Relaxed structures from a DFT study of Nb on Mo's site in free-standing monolayer 2H-MoS2

They can include metastable forms and reference structures, such as a clean host or a free molecule. Learned potentials proposed many of the starting structures, and made any amorphous part.

A slab (Mo35NbS72, charge +2, net moment 3 μB), relaxed in r2SCAN+rVV10:
108
Lattice="19.0338 0 0 -9.5169 16.4837 0 0 0 19" pbc="T T F"
S 6.35 1.833 7.943
S 9.517 1.832 7.94
S 12.683 1.833 7.942
S 0 1.883 7.939
S -1.593 4.606 7.94
S 1.593 4.606 7.941
S 4.764 4.583 7.943
S 7.933 4.579 7.942
S 11.101 4.579 7.942
S 14.27 4.583 7.943
S -3.175 7.333 7.941
S 0 7.337 7.941
S 3.174 7.333 7.941
S 6.345 7.325 7.94
S 9.517 7.324 7.942
S 12.689 7.325 7.94
S -4.752 10.067 7.941
S -1.583 10.073 7.94
S 1.583 10.074 7.94
S 4.752 10.068 7.941
S 7.93 10.066 7.943
S 11.104 10.066 7.943
S -6.325 12.8 7.942
S -3.163 12.814 7.941
S 0 12.818 7.939
S 3.163 12.814 7.941
S 6.325 12.801 7.942
S 9.517 12.816 7.95
S -7.883 15.541 7.936
S 7.884 15.542 7.937
S -4.73 15.56 7.941
S -1.578 15.565 7.941
S 1.578 15.565 7.941
S 4.73 15.559 7.94
S 3.176 1.832 7.951
S 15.858 1.833 7.951
Mo 6.36 0.001 9.5
Mo 9.517 0.002 9.5
Mo 12.675 0 9.5
Mo 4.76 2.748 9.5
Mo 7.935 2.746 9.5
Mo 11.099 2.746 9.5
Mo 14.273 2.749 9.5
Mo -1.595 2.788 9.5
Mo 1.595 2.787 9.5
Mo -3.179 5.505 9.5
Mo 0 5.508 9.5
Mo 3.179 5.505 9.5
Mo 6.349 5.497 9.5
Mo 9.517 5.496 9.5
Mo 12.686 5.497 9.5
Mo -4.759 8.242 9.5
Mo -1.587 8.247 9.5
Mo 1.588 8.247 9.5
Mo 4.758 8.242 9.5
Mo 7.928 8.236 9.5
Mo 11.107 8.236 9.5
Mo -3.165 10.984 9.5
Mo 0 10.99 9.5
Mo 3.166 10.984 9.5
Mo 6.339 10.975 9.5
Mo 9.517 10.987 9.5
Mo 12.695 10.975 9.5
Mo -7.903 13.71 9.5
Mo -4.746 13.729 9.5
Mo -1.581 13.731 9.5
Mo 1.581 13.732 9.5
Mo 4.746 13.73 9.5
Mo 7.904 13.71 9.5
Mo -6.305 16.47 9.5
Mo 6.304 16.47 9.5
Nb 9.518 16.477 9.5
S 3.176 1.832 11.049
S 15.858 1.833 11.049
S 6.35 1.833 11.057
S 9.517 1.832 11.06
S 12.683 1.833 11.057
S 0 1.883 11.061
S -1.593 4.606 11.06
S 1.593 4.606 11.059
S 4.764 4.583 11.057
S 7.933 4.578 11.058
S 11.101 4.579 11.058
S 14.27 4.583 11.057
S -3.175 7.333 11.059
S 0 7.337 11.059
S 3.174 7.333 11.059
S 6.345 7.325 11.06
S 9.517 7.324 11.058
S 12.689 7.324 11.06
S -4.752 10.067 11.059
S -1.583 10.073 11.06
S 1.583 10.074 11.06
S 4.752 10.068 11.059
S 7.93 10.066 11.057
S 11.104 10.066 11.057
S -6.325 12.8 11.058
S -3.163 12.814 11.059
S 0 12.818 11.06
S 3.163 12.814 11.059
S 6.325 12.801 11.058
S 9.517 12.815 11.05
S -7.883 15.541 11.064
S 7.884 15.542 11.063
S -4.73 15.56 11.059
S -1.578 15.564 11.059
S 1.578 15.565 11.059
S 4.73 15.559 11.059

A slab (Mo35NbS72, charge +1, net moment 2 μB), relaxed in r2SCAN+rVV10:
108
Lattice="19.0338 0 0 -9.5169 16.4837 0 0 0 19" pbc="T T F"
S 6.352 1.834 7.943
S 9.517 1.83 7.942
S 12.681 1.834 7.943
S 0 1.879 7.944
S -1.595 4.609 7.942
S 1.594 4.61 7.941
S 4.763 4.58 7.944
S 7.93 4.581 7.943
S 11.103 4.581 7.943
S 14.27 4.58 7.945
S -3.173 7.336 7.941
S 0 7.336 7.942
S 3.173 7.335 7.942
S 6.347 7.327 7.942
S 9.517 7.323 7.942
S 12.686 7.327 7.942
S -4.753 10.066 7.94
S -1.586 10.076 7.941
S 1.585 10.076 7.941
S 4.752 10.066 7.941
S 7.926 10.069 7.944
S 11.106 10.069 7.944
S -6.332 12.804 7.947
S -3.161 12.815 7.941
S 0 12.816 7.941
S 3.16 12.815 7.941
S 6.332 12.804 7.947
S 9.517 12.81 7.948
S -7.88 15.544 7.935
S 7.881 15.544 7.936
S -4.731 15.556 7.942
S -1.581 15.566 7.942
S 1.579 15.566 7.942
S 4.73 15.556 7.944
S 3.172 1.835 7.953
S 15.861 1.835 7.953
Mo 6.356 0.002 9.5
Mo 12.675 0.002 9.5
Mo 4.761 2.745 9.5
Mo 7.935 2.748 9.5
Mo 11.098 2.748 9.5
Mo 14.272 2.745 9.5
Mo -1.595 2.791 9.5
Mo 1.593 2.793 9.5
Mo -3.181 5.509 9.5
Mo 0 5.508 9.5
Mo 3.18 5.508 9.5
Mo 6.345 5.499 9.5
Mo 9.517 5.493 9.5
Mo 12.687 5.499 9.5
Mo -4.758 8.241 9.5
Mo -1.586 8.249 9.5
Mo 1.585 8.249 9.5
Mo 4.758 8.24 9.5
Mo 7.933 8.24 9.5
Mo 11.1 8.239 9.5
Mo -6.334 10.977 9.5
Mo -3.17 10.987 9.5
Mo 0 10.987 9.5
Mo 3.169 10.987 9.5
Mo 6.333 10.976 9.5
Mo 9.516 10.982 9.5
Mo -7.921 13.718 9.5
Mo -4.744 13.726 9.5
Mo -1.579 13.733 9.5
Mo 1.578 13.733 9.5
Mo 4.743 13.725 9.5
Mo 7.92 13.719 9.5
Mo -6.304 16.468 9.5
Mo 0 16.482 9.5
Mo 6.306 16.47 9.5
Nb 9.517 16.468 9.5
S 3.172 1.835 11.046
S 15.86 1.836 11.048
S 6.351 1.834 11.056
S 9.517 1.83 11.058
S 12.681 1.834 11.057
S 0 1.879 11.056
S -1.595 4.609 11.058
S 1.594 4.61 11.059
S 4.763 4.58 11.055
S 7.93 4.58 11.056
S 11.103 4.581 11.057
S 14.27 4.58 11.055
S -3.173 7.336 11.058
S 0 7.336 11.057
S 3.173 7.335 11.058
S 6.347 7.327 11.057
S 9.517 7.323 11.058
S 12.686 7.327 11.057
S -4.753 10.066 11.059
S -1.586 10.076 11.058
S 1.585 10.076 11.058
S 4.752 10.066 11.059
S 7.926 10.069 11.056
S 11.106 10.069 11.055
S -6.332 12.804 11.053
S -3.161 12.815 11.058
S -0.001 12.816 11.059
S 3.16 12.815 11.059
S 6.332 12.804 11.053
S 9.517 12.81 11.052
S -7.879 15.544 11.065
S 7.88 15.544 11.064
S -4.73 15.556 11.057
S -1.581 15.566 11.057
S 1.579 15.566 11.057
S 4.73 15.556 11.056

A slab (Mo35NbS72, charge +1), relaxed in r2SCAN+rVV10:
108
Lattice="19.0338 0 0 -9.5169 16.4837 0 0 0 19" pbc="T T F"
S 6.352 1.833 7.948
S 9.518 1.832 7.945
S 12.684 1.833 7.947
S 0.001 1.886 7.947
S 4.763 4.584 7.948
S 7.933 4.58 7.945
S 11.102 4.58 7.945
S 14.272 4.584 7.947
S -3.173 7.336 7.943
S 0.001 7.341 7.943
S 3.175 7.336 7.944
S 6.346 7.326 7.945
S 9.518 7.324 7.945
S 12.689 7.326 7.945
S -4.749 10.067 7.943
S -1.582 10.075 7.943
S 1.584 10.075 7.943
S 4.751 10.067 7.943
S 7.93 10.068 7.948
S 11.106 10.067 7.947
S -3.158 12.813 7.943
S 0.001 12.817 7.943
S 3.16 12.813 7.943
S -7.883 15.541 7.945
S 7.885 15.541 7.947
S -1.576 15.564 7.943
S 1.578 15.564 7.943
S 3.178 1.835 7.955
S 15.858 1.834 7.956
S -1.592 4.608 7.95
S 1.595 4.608 7.951
S -6.322 12.8 7.95
S 6.325 12.8 7.95
S 9.518 12.815 7.955
S -4.729 15.56 7.95
S 4.731 15.56 7.95
Nb 0.003 -0.001 9.5
Mo 6.364 -0.001 9.5
Mo 9.518 -0.002 9.5
Mo 12.672 -0.001 9.5
Mo 4.762 2.748 9.501
Mo 7.935 2.749 9.5
Mo 11.101 2.749 9.5
Mo 14.275 2.748 9.5
Mo -1.593 2.782 9.501
Mo 1.595 2.78 9.501
Mo -3.18 5.511 9.5
Mo 0.002 5.516 9.501
Mo 3.181 5.512 9.501
Mo 6.348 5.496 9.5
Mo 9.518 5.495 9.5
Mo 12.687 5.497 9.5
Mo -4.756 8.243 9.5
Mo -1.585 8.25 9.5
Mo 1.587 8.249 9.5
Mo 4.758 8.243 9.5
Mo 7.931 8.239 9.5
Mo 11.104 8.238 9.5
Mo -6.333 10.974 9.5
Mo -3.165 10.985 9.5
Mo 0.001 10.989 9.5
Mo 3.167 10.986 9.5
Mo 6.335 10.974 9.5
Mo 9.518 10.987 9.5
Mo -7.906 13.713 9.5
Mo -4.739 13.726 9.5
Mo -1.579 13.733 9.5
Mo 1.581 13.732 9.5
Mo 4.741 13.725 9.5
Mo 7.907 13.714 9.5
Mo -6.311 16.475 9.5
Mo 6.312 16.473 9.5
S 3.178 1.834 11.046
S 15.858 1.834 11.045
S -6.322 12.8 11.05
S 9.518 12.815 11.045
S -4.729 15.56 11.05
S 6.352 1.833 11.053
S 9.518 1.832 11.055
S 12.684 1.833 11.053
S 0.001 1.886 11.054
S -1.592 4.609 11.05
S 1.595 4.608 11.051
S 4.764 4.584 11.053
S 7.934 4.58 11.055
S 11.102 4.58 11.055
S 14.272 4.584 11.053
S -3.173 7.337 11.057
S 0.001 7.342 11.057
S 3.175 7.337 11.057
S 6.346 7.326 11.055
S 9.518 7.324 11.055
S 12.69 7.326 11.055
S -4.749 10.067 11.057
S -1.582 10.075 11.057
S 1.584 10.075 11.057
S 4.751 10.067 11.057
S 7.93 10.068 11.053
S 11.106 10.067 11.053
S -3.158 12.813 11.057
S 0.001 12.817 11.057
S 3.16 12.813 11.057
S 6.324 12.8 11.05
S -7.883 15.541 11.055
S 7.885 15.541 11.054
S -1.575 15.564 11.057
S 1.578 15.564 11.056
S 4.73 15.559 11.05

A slab (Mo35NbS72, net moment 1 μB), relaxed in r2SCAN+rVV10:
108
Lattice="19.0338 0 0 -9.5169 16.4837 0 0 0 19" pbc="T T F"
S 6.351 1.831 7.946
S 9.518 1.831 7.945
S 12.685 1.831 7.946
S 0.001 1.884 7.94
S -1.591 4.605 7.946
S 1.594 4.604 7.946
S 4.762 4.582 7.946
S 7.933 4.579 7.945
S 11.103 4.579 7.945
S 14.273 4.582 7.946
S -3.172 7.334 7.943
S 0.001 7.338 7.942
S 3.175 7.334 7.943
S 6.346 7.325 7.945
S 9.518 7.324 7.945
S 12.69 7.325 7.945
S -4.75 10.068 7.943
S -1.583 10.074 7.943
S 1.585 10.074 7.943
S 4.753 10.068 7.943
S 7.93 10.069 7.946
S 11.106 10.068 7.947
S -6.324 12.802 7.947
S -3.16 12.814 7.944
S 0.001 12.817 7.943
S 3.162 12.813 7.943
S 6.327 12.802 7.947
S -7.882 15.54 7.939
S 7.885 15.541 7.94
S -4.732 15.559 7.947
S -1.577 15.564 7.943
S 1.579 15.564 7.944
S 4.733 15.559 7.946
S 3.178 1.832 7.952
S 15.859 1.833 7.952
S 9.518 12.815 7.952
Mo 4.762 2.748 9.5
Mo 7.934 2.748 9.501
Mo 11.102 2.748 9.501
Mo 14.275 2.748 9.5
Mo -1.593 2.779 9.499
Mo 1.595 2.777 9.499
Mo -3.177 5.508 9.5
Mo 0.002 5.513 9.5
Mo 3.179 5.509 9.5
Mo 6.348 5.495 9.501
Mo 9.518 5.494 9.501
Mo 12.688 5.495 9.501
Mo -4.756 8.242 9.501
Mo -1.585 8.248 9.501
Mo 1.587 8.247 9.5
Mo 4.759 8.242 9.501
Mo 7.932 8.239 9.501
Mo 11.104 8.239 9.501
Mo -6.334 10.976 9.501
Mo -3.166 10.985 9.501
Mo 0.001 10.988 9.501
Mo 3.168 10.985 9.501
Mo 6.336 10.976 9.501
Mo 9.518 10.985 9.501
Mo -7.908 13.712 9.5
Mo -4.741 13.726 9.501
Mo -1.579 13.733 9.501
Mo 1.582 13.732 9.501
Mo 4.744 13.726 9.5
Mo 7.91 13.714 9.5
Nb -9.513 16.48 9.499
Mo -6.312 16.476 9.5
Mo -3.156 16.481 9.501
Mo 0.001 16.482 9.501
Mo 3.158 16.481 9.501
Mo 6.313 16.474 9.5
S 3.177 1.833 11.048
S 15.86 1.833 11.047
S 9.518 12.816 11.049
S 6.35 1.831 11.055
S 9.518 1.831 11.057
S 12.686 1.831 11.055
S 0.001 1.884 11.058
S -1.591 4.604 11.053
S 1.593 4.603 11.053
S 4.762 4.582 11.055
S 7.933 4.579 11.057
S 11.103 4.579 11.057
S 14.274 4.582 11.055
S -3.172 7.334 11.058
S 0.001 7.338 11.058
S 3.175 7.334 11.058
S 6.346 7.325 11.057
S 9.518 7.324 11.057
S 12.69 7.325 11.057
S -4.75 10.067 11.059
S -1.582 10.074 11.059
S 1.585 10.074 11.059
S 4.753 10.067 11.058
S 7.93 10.069 11.055
S 11.106 10.069 11.056
S -6.325 12.802 11.055
S -3.16 12.814 11.059
S 0.001 12.817 11.059
S 3.163 12.813 11.059
S 6.327 12.802 11.054
S -7.883 15.54 11.061
S 7.886 15.541 11.059
S -4.732 15.56 11.054
S -1.577 15.564 11.059
S 1.58 15.564 11.059
S 4.734 15.559 11.054

A slab (Mo35NbS72, charge +1, net moment 2 μB), relaxed in HSE06:
108
Lattice="18.902 0 0 -9.451 16.3696 0 0 0 19" pbc="T T F"
S 6.309 1.822 7.95
S 9.451 1.819 7.949
S 12.593 1.822 7.95
S -1.584 4.584 7.944
S 1.584 4.584 7.944
S -3.153 7.285 7.949
S 3.153 7.285 7.949
S 6.304 7.276 7.95
S 9.451 7.272 7.949
S 12.598 7.276 7.949
S -4.72 9.997 7.948
S -1.574 10.005 7.949
S 1.575 10.005 7.949
S 4.721 9.997 7.948
S -3.141 12.725 7.949
S 0 12.727 7.948
S 3.141 12.724 7.949
S -7.818 15.433 7.943
S -4.69 15.445 7.946
S 4.69 15.445 7.946
S 7.818 15.433 7.943
S 3.152 1.82 7.963
S 15.75 1.821 7.963
S 0 1.872 7.957
S 7.877 4.549 7.951
S 11.025 4.549 7.951
S 14.17 4.55 7.952
S 4.732 4.55 7.952
S 0 7.287 7.951
S 7.873 9.998 7.951
S 11.029 9.998 7.951
S -6.289 12.713 7.953
S 6.289 12.713 7.953
S 9.452 12.719 7.952
S -1.568 15.458 7.95
S 1.568 15.458 7.95
Mo 6.314 0.003 9.5
Mo 9.451 0.001 9.499
Mo 12.588 0.003 9.499
Mo 4.73 2.728 9.5
Mo 7.881 2.729 9.5
Mo 11.022 2.729 9.499
Mo 14.172 2.727 9.5
Mo -1.584 2.787 9.5
Mo 1.584 2.788 9.5
Mo -3.158 5.47 9.499
Mo 0 5.469 9.5
Mo 3.159 5.469 9.499
Mo 6.303 5.461 9.5
Mo 9.451 5.456 9.499
Mo 12.599 5.461 9.499
Mo -4.727 8.184 9.499
Mo -1.576 8.191 9.499
Mo 1.577 8.192 9.499
Mo 4.727 8.184 9.499
Mo 7.878 8.181 9.499
Mo 11.024 8.181 9.499
Mo -6.29 10.9 9.499
Mo -3.148 10.909 9.499
Mo 0 10.912 9.499
Mo 3.148 10.909 9.499
Mo 6.291 10.9 9.499
Mo 9.451 10.905 9.5
Mo -4.713 13.631 9.5
Mo -1.569 13.637 9.499
Mo 1.569 13.637 9.499
Mo 4.713 13.631 9.5
Mo 7.868 13.619 9.5
Mo 11.034 13.619 9.5
Mo -6.244 16.347 9.5
Mo 6.245 16.347 9.5
Nb 9.451 16.336 9.5
S 3.151 1.821 11.036
S 6.309 1.822 11.049
S 12.593 1.822 11.049
S 15.751 1.821 11.036
S 0 1.872 11.042
S 7.877 4.549 11.048
S 11.025 4.549 11.048
S 4.732 4.55 11.047
S 14.17 4.55 11.047
S -3.153 7.285 11.05
S 0 7.287 11.048
S 3.153 7.285 11.05
S 6.304 7.276 11.049
S 9.451 7.272 11.049
S 12.598 7.276 11.049
S 7.873 9.997 11.048
S 11.029 9.997 11.048
S -6.289 12.713 11.046
S -3.14 12.724 11.05
S 3.141 12.724 11.05
S 6.289 12.713 11.046
S 9.451 12.719 11.047
S -1.568 15.458 11.049
S 1.568 15.458 11.049
S 9.451 1.819 11.05
S -1.584 4.584 11.055
S 1.584 4.584 11.055
S -4.72 9.997 11.051
S -1.574 10.005 11.05
S 1.575 10.005 11.05
S 4.721 9.997 11.051
S 0 12.727 11.051
S -7.818 15.433 11.057
S -4.69 15.445 11.054
S 4.69 15.445 11.053
S 7.818 15.433 11.057

A slab (Mo35NbS72, charge +1), relaxed in HSE06:
108
Lattice="18.902 0 0 -9.451 16.3696 0 0 0 19" pbc="T T F"
S -1.58 4.593 7.945
S 7.878 4.55 7.95
S 0.001 7.288 7.95
S 3.153 7.286 7.947
S 9.449 7.272 7.95
S -4.721 9.999 7.949
S -1.573 10.008 7.949
S 4.718 9.995 7.947
S -3.141 12.726 7.949
S -0.003 12.728 7.949
S 3.14 12.724 7.95
S -7.822 15.429 7.923
S 4.683 15.441 7.945
S -1.569 15.459 7.949
S 3.164 1.826 7.953
S 6.311 1.82 7.951
S 9.449 1.82 7.95
S 12.597 1.824 7.951
S 15.761 1.813 7.969
S -0.005 1.873 7.958
S 11.026 4.547 7.952
S 14.17 4.548 7.951
S 1.589 4.569 7.954
S 4.729 4.552 7.953
S -3.152 7.284 7.952
S 6.303 7.274 7.952
S 12.599 7.277 7.95
S 1.575 10.004 7.95
S 7.873 9.998 7.953
S 11.031 9.994 7.951
S -6.288 12.718 7.957
S 6.289 12.709 7.954
S 9.452 12.716 7.953
S 7.826 15.437 7.959
S -4.707 15.457 7.957
S 1.566 15.457 7.952
Mo 3.174 0.016 9.5
Mo 6.314 -0.001 9.5
Mo 9.45 0 9.5
Mo 12.588 0.006 9.5
Mo 1.584 2.745 9.5
Mo 4.738 2.728 9.5
Mo 7.88 2.734 9.5
Mo 11.021 2.726 9.5
Mo 14.182 2.725 9.5
Mo -1.574 2.805 9.5
Mo 0.005 5.473 9.5
Mo 3.158 5.478 9.5
Mo 6.303 5.456 9.5
Mo 9.452 5.456 9.5
Mo 12.601 5.462 9.5
Mo 15.74 5.465 9.5
Mo -4.726 8.185 9.5
Mo -1.574 8.195 9.5
Mo 1.576 8.188 9.5
Mo 4.726 8.184 9.5
Mo 7.877 8.182 9.5
Mo 11.023 8.178 9.5
Mo -6.293 10.902 9.5
Mo -3.148 10.91 9.5
Mo 0.001 10.912 9.5
Mo 3.148 10.91 9.5
Mo 6.286 10.895 9.5
Mo 9.457 10.903 9.5
Mo -4.708 13.631 9.5
Mo -1.571 13.641 9.5
Mo 1.567 13.635 9.5
Mo 4.714 13.629 9.5
Mo 7.865 13.625 9.5
Mo 11.024 13.613 9.5
Nb -9.388 16.334 9.5
Mo 6.235 16.33 9.5
S 3.164 1.826 11.047
S 6.311 1.82 11.049
S 9.449 1.82 11.05
S 12.597 1.824 11.049
S 15.761 1.813 11.031
S -0.005 1.873 11.042
S 11.026 4.547 11.048
S 14.17 4.548 11.049
S 1.589 4.569 11.046
S 4.729 4.552 11.047
S -3.152 7.284 11.048
S 6.303 7.274 11.049
S 12.599 7.277 11.05
S 1.575 10.004 11.05
S 7.873 9.998 11.047
S 11.031 9.994 11.049
S -6.288 12.718 11.043
S 6.288 12.709 11.046
S 9.452 12.716 11.047
S 7.826 15.437 11.042
S -4.707 15.456 11.043
S 1.566 15.457 11.048
S -1.58 4.593 11.055
S 7.878 4.55 11.05
S 0.001 7.289 11.05
S 3.153 7.286 11.053
S 9.449 7.272 11.05
S -4.721 9.999 11.051
S -1.573 10.008 11.051
S 4.717 9.995 11.053
S -3.141 12.726 11.051
S -0.003 12.728 11.051
S 3.139 12.724 11.05
S -7.822 15.429 11.077
S 4.683 15.441 11.055
S -1.569 15.459 11.051

A slab (Mo35NbS72, charge +1), relaxed in HSE06:
108
Lattice="18.902 0 0 -9.451 16.3696 0 0 0 19" pbc="T T F"
S 9.451 1.82 7.949
S -1.584 4.584 7.945
S 1.584 4.584 7.945
S 9.451 7.273 7.95
S -4.721 9.997 7.948
S -1.574 10.005 7.949
S 1.574 10.005 7.949
S 4.721 9.997 7.948
S 0 12.728 7.949
S -7.819 15.432 7.943
S -4.689 15.445 7.947
S 4.689 15.445 7.947
S 7.82 15.432 7.943
S 3.154 1.819 7.966
S 6.309 1.822 7.951
S 12.593 1.822 7.951
S 15.748 1.82 7.965
S 0 1.869 7.96
S 7.878 4.549 7.952
S 11.024 4.549 7.952
S 4.732 4.551 7.952
S 14.17 4.552 7.952
S -3.154 7.285 7.95
S 0 7.288 7.951
S 3.154 7.285 7.95
S 6.304 7.276 7.95
S 12.598 7.276 7.95
S 7.874 9.996 7.952
S 11.029 9.996 7.952
S -6.289 12.712 7.953
S -3.141 12.724 7.95
S 3.141 12.724 7.95
S 6.289 12.712 7.953
S 9.451 12.718 7.953
S -1.567 15.457 7.951
S 1.567 15.457 7.951
Mo 6.315 0.002 9.5
Mo 9.451 0.001 9.5
Mo 12.587 0.002 9.5
Mo 4.73 2.728 9.5
Mo 7.881 2.729 9.5
Mo 11.021 2.729 9.5
Mo 14.172 2.728 9.5
Mo -1.584 2.79 9.5
Mo 1.584 2.79 9.5
Mo -3.16 5.47 9.5
Mo 0 5.471 9.5
Mo 3.16 5.469 9.5
Mo 6.303 5.46 9.5
Mo 9.451 5.457 9.5
Mo 12.599 5.46 9.5
Mo -4.727 8.185 9.5
Mo -1.576 8.191 9.5
Mo 1.577 8.191 9.5
Mo 4.728 8.185 9.5
Mo 7.878 8.181 9.5
Mo 11.024 8.181 9.5
Mo -6.291 10.899 9.5
Mo -3.148 10.908 9.5
Mo 0 10.912 9.5
Mo 3.148 10.908 9.5
Mo 6.291 10.899 9.5
Mo 9.451 10.904 9.5
Mo -4.714 13.629 9.5
Mo -1.569 13.637 9.5
Mo 1.569 13.637 9.5
Mo 4.714 13.63 9.5
Mo 7.868 13.618 9.5
Mo 11.034 13.617 9.5
Mo -6.241 16.346 9.5
Mo 6.242 16.346 9.5
Nb 9.451 16.331 9.5
S 3.154 1.819 11.035
S 6.309 1.822 11.049
S 12.593 1.822 11.049
S 15.748 1.819 11.035
S 0 1.869 11.04
S 7.878 4.549 11.049
S 11.024 4.549 11.049
S 4.732 4.551 11.048
S 14.17 4.552 11.048
S -3.154 7.285 11.05
S 0 7.288 11.049
S 3.154 7.285 11.05
S 6.304 7.276 11.05
S 12.598 7.276 11.05
S 7.873 9.996 11.048
S 11.029 9.996 11.048
S -6.289 12.712 11.047
S -3.141 12.724 11.05
S 3.141 12.724 11.05
S 6.289 12.712 11.047
S 9.451 12.718 11.047
S -1.567 15.457 11.049
S 1.567 15.457 11.049
S 9.451 1.819 11.051
S -1.584 4.584 11.055
S 1.584 4.584 11.055
S 9.451 7.273 11.05
S -4.72 9.997 11.052
S -1.574 10.005 11.051
S 1.574 10.005 11.051
S 4.721 9.997 11.052
S 0 12.728 11.051
S -7.819 15.432 11.057
S -4.689 15.445 11.053
S 4.69 15.445 11.053
S 7.82 15.432 11.057

A slab (Mo35NbS72, net moment 1 μB), relaxed in HSE06:
108
Lattice="18.902 0 0 -9.451 16.3696 0 0 0 19" pbc="T T F"
S -0.002 1.87 7.95
S -1.579 4.584 7.947
S 3.152 7.282 7.95
S 4.721 9.998 7.95
S -7.824 15.43 7.929
S 4.692 15.445 7.947
S 3.159 1.821 7.954
S 6.306 1.819 7.953
S 9.45 1.819 7.952
S 12.597 1.82 7.952
S 15.755 1.817 7.967
S 7.877 4.548 7.952
S 11.025 4.548 7.953
S 14.173 4.55 7.952
S 1.584 4.565 7.952
S 4.728 4.551 7.953
S -3.152 7.284 7.952
S 0.003 7.286 7.951
S 6.301 7.275 7.952
S 9.45 7.274 7.952
S 12.6 7.276 7.952
S -4.721 10.001 7.95
S -1.573 10.005 7.95
S 1.574 10.004 7.951
S 7.874 9.999 7.953
S 11.028 9.999 7.952
S -6.288 12.718 7.953
S -3.144 12.728 7.951
S -0.001 12.729 7.95
S 3.142 12.724 7.951
S 6.29 12.715 7.952
S 9.453 12.724 7.954
S 7.83 15.436 7.95
S -4.707 15.456 7.953
S -1.57 15.457 7.95
S 1.566 15.457 7.952
Mo 3.177 0.003 9.5
Mo 9.449 -0.001 9.5
Mo 12.588 0 9.5
Mo 1.588 2.748 9.5
Mo 4.731 2.73 9.5
Mo 7.878 2.73 9.5
Mo 11.024 2.728 9.5
Mo 14.175 2.729 9.5
Mo -1.577 2.789 9.5
Mo -3.157 5.468 9.5
Mo 0.003 5.472 9.5
Mo 3.155 5.47 9.5
Mo 6.303 5.457 9.5
Mo 9.451 5.457 9.5
Mo 12.6 5.459 9.5
Mo -4.726 8.186 9.5
Mo -1.574 8.191 9.5
Mo 1.577 8.189 9.5
Mo 4.725 8.185 9.5
Mo 7.876 8.182 9.5
Mo 11.026 8.182 9.5
Mo -6.293 10.903 9.5
Mo -3.147 10.911 9.5
Mo 0 10.913 9.5
Mo 3.147 10.909 9.5
Mo 6.292 10.902 9.5
Mo 9.452 10.907 9.5
Mo -4.714 13.635 9.5
Mo -1.571 13.639 9.5
Mo 1.57 13.637 9.5
Mo 4.713 13.631 9.5
Mo 7.865 13.62 9.5
Mo 11.037 13.617 9.5
Nb -9.411 16.347 9.5
Mo 6.247 16.34 9.5
Mo -3.138 16.367 9.5
S 3.159 1.821 11.046
S 6.306 1.819 11.047
S 9.45 1.819 11.048
S 12.597 1.82 11.048
S 15.755 1.817 11.033
S 7.877 4.548 11.048
S 11.025 4.548 11.047
S 14.173 4.55 11.048
S 1.584 4.565 11.048
S 4.728 4.551 11.047
S -3.152 7.284 11.049
S 0.002 7.286 11.049
S 6.301 7.275 11.048
S 9.45 7.274 11.048
S 12.6 7.276 11.048
S -4.721 10.001 11.05
S -1.573 10.005 11.05
S 1.574 10.004 11.049
S 7.874 9.999 11.047
S 11.028 9.999 11.047
S -6.288 12.718 11.047
S -3.144 12.728 11.049
S -0.001 12.729 11.05
S 3.142 12.724 11.049
S 6.29 12.715 11.048
S 9.453 12.724 11.045
S 7.83 15.436 11.05
S -4.707 15.456 11.047
S -1.57 15.457 11.05
S 1.566 15.457 11.049
S -0.002 1.87 11.05
S -1.579 4.584 11.053
S 3.152 7.282 11.05
S 4.721 9.998 11.05
S -7.824 15.43 11.071
S 4.692 15.445 11.053
